Relaxed crystal structures

CsAgH2 (P4/mmm), relaxed in r2SCAN+rVV10:
{"group": "P4/mmm", "cell": {"a": 3.922, "c": 5.97}, "sites": [["Cs", "1a", 0, 0, 0], ["Ag", "1d", 0.5, 0.5, 0.5], ["H", "2h", 0.5, 0.5, 0.2196]]}

CsAgH2 (R-3m), relaxed in r2SCAN+rVV10:
{"group": "R-3m", "cell": {"a": 4.883, "c": 17.131}, "sites": [["Ag", "3a", 0, 0, 0], ["Cs", "3b", 0, 0, 0.5], ["H", "6c", 0, 0, 0.0975]]}

CsNaH2 (P4/mmm), relaxed in r2SCAN:
{"group": "P4/mmm", "cell": {"a": 4.737, "c": 4.276}, "sites": [["Na", "1a", 0, 0, 0], ["Cs", "1d", 0.5, 0.5, 0.5], ["H", "2f", 0, 0.5, 0]]}

NaH (P63/mmc), relaxed in r2SCAN+rVV10:
{"group": "P6_3/mmc", "cell": {"a": 3.941, "c": 4.809}, "sites": [["Na", "2c", "1/3", "2/3", 0.25], ["H", "2d", "1/3", "2/3", 0.75]]}

LiH (P63/mmc), relaxed in r2SCAN+rVV10:
{"group": "P6_3/mmc", "cell": {"a": 3.249, "c": 4.059}, "sites": [["Li", "2c", "1/3", "2/3", 0.25], ["H", "2d", "1/3", "2/3", 0.75]]}
